Relaxed surfaces of Nb3C2 (Immm)

Miller indices refer to the conventional cell with roughly a = 3.1 Å, b = 4.5 Å, c = 9.4 Å. A slab's termination, or an adsorbate's site, needn't be the most stable one. Unless it was free, the lattice is the bulk crystal's, which may come from another functional.

A (103) slab (12 C and 18 Nb atoms), relaxed in r2SCAN:
30
Lattice="4.4896 0 0 -2.2448 6.6267 0 0 0 25.9529" pbc="T T F"
C 2.245 6.517 7.313
C 2.245 2.168 7.353
Nb 2.245 0.082 7.526
Nb 0 2.053 7.595
Nb 2.245 4.321 7.631
Nb 2.245 6.618 9.577
Nb 2.245 2.169 9.715
C 2.245 4.407 9.682
Nb 0 4.463 9.721
C 0 6.601 9.652
Nb 2.245 4.369 11.795
C 2.245 2.206 11.891
Nb 0 2.28 11.937
C 0 4.413 11.873
Nb 0 6.618 11.879
Nb 2.245 2.134 14.015
C 2.245 0.001 14.08
C 0 2.208 14.062
Nb 0 4.423 14.074
Nb 0 0.045 14.157
Nb 0 2.244 16.238
Nb 0 6.578 16.232
C 0 0.007 16.271
C 0 4.44 16.301
Nb 2.245 4.422 16.376
Nb 0 0.093 18.322
Nb 2.245 2.361 18.358
Nb 0 4.332 18.427
C 0 2.246 18.6
C 2.245 4.524 18.64

A (103) slab with Nb3 beyond the crystal's formula (18 C and 30 Nb atoms), relaxed in r2SCAN:
48
Lattice="4.4896 0 0 0 13.2534 0 0 0 23.744" pbc="T T F"
C 2.245 6.567 7.299
C 0 13.118 7.32
C 2.245 2.178 7.353
Nb 2.245 0.061 7.54
Nb 0 2.031 7.593
Nb 2.245 4.368 7.618
Nb 0 6.681 7.565
Nb 0 10.965 7.609
Nb 2.245 8.73 7.68
Nb 2.245 6.621 9.597
Nb 0 13.228 9.586
Nb 2.245 2.168 9.702
C 2.245 4.418 9.674
Nb 0 4.479 9.712
C 0 6.621 9.674
Nb 0 8.8 9.749
C 0 11.028 9.67
Nb 2.245 11.092 9.735
C 2.245 13.231 9.657
Nb 2.245 4.356 11.798
Nb 0 10.997 11.808
C 2.245 2.201 11.871
Nb 0 2.253 11.936
C 0 4.411 11.859
Nb 0 6.625 11.872
C 0 8.839 11.885
Nb 2.245 8.894 11.946
C 2.245 11.049 11.873
Nb 2.245 13.252 11.872
Nb 2.245 2.158 14.009
Nb 0 4.45 13.995
Nb 0 8.771 14.032
Nb 2.245 11.082 14.042
C 2.245 0.019 14.087
C 0 2.222 14.074
C 0 6.629 14.07
Nb 2.245 6.629 14.147
C 2.245 8.832 14.07
Nb 0 0.022 14.158
Nb 0 2.285 16.135
Nb 2.245 4.52 16.064
Nb 2.245 8.882 16.126
Nb 0 6.569 16.179
Nb 0 11.219 16.151
Nb 2.245 13.189 16.204
C 0 0.132 16.424
C 2.245 6.683 16.445
C 2.245 11.072 16.391

A (103) slab with Nb6 beyond the crystal's formula (16 C and 30 Nb atoms), relaxed in r2SCAN:
46
Lattice="4.4896 0 0 0 13.2534 0 0 0 23.744" pbc="T T F"
C 2.245 2.039 7.304
C 0 12.986 7.343
Nb 2.245 4.1 7.495
Nb 2.245 13.183 7.546
Nb 0 1.908 7.569
Nb 0 7.357 7.602
Nb 2.245 9.039 7.588
Nb 0 10.827 7.689
C 2.245 4.421 9.513
Nb 2.245 6.685 9.475
Nb 2.245 2.113 9.636
Nb 0 4.542 9.556
C 0 6.667 9.63
Nb 0 13.179 9.611
C 2.245 13.173 9.664
C 0 11.012 9.784
Nb 2.245 11.018 9.807
Nb 0 8.83 9.924
Nb 2.245 4.368 11.642
C 0 4.42 11.689
C 2.245 2.213 11.789
Nb 0 2.254 11.83
Nb 0 6.625 11.872
Nb 0 10.996 11.914
Nb 2.245 13.252 11.872
C 2.245 11.037 11.955
C 0 8.83 12.055
Nb 2.245 8.882 12.102
Nb 0 4.42 13.82
Nb 2.245 2.232 13.937
C 0 2.238 13.96
Nb 0 0.071 14.133
C 2.245 0.077 14.08
C 0 6.583 14.114
Nb 2.245 11.137 14.108
Nb 0 8.708 14.188
C 2.245 8.829 14.231
Nb 2.245 6.565 14.269
Nb 0 2.423 16.055
Nb 0 5.893 16.142
Nb 2.245 0.067 16.198
Nb 2.245 4.211 16.156
Nb 2.245 9.149 16.249
Nb 0 11.342 16.175
C 0 0.264 16.401
C 2.245 11.211 16.44
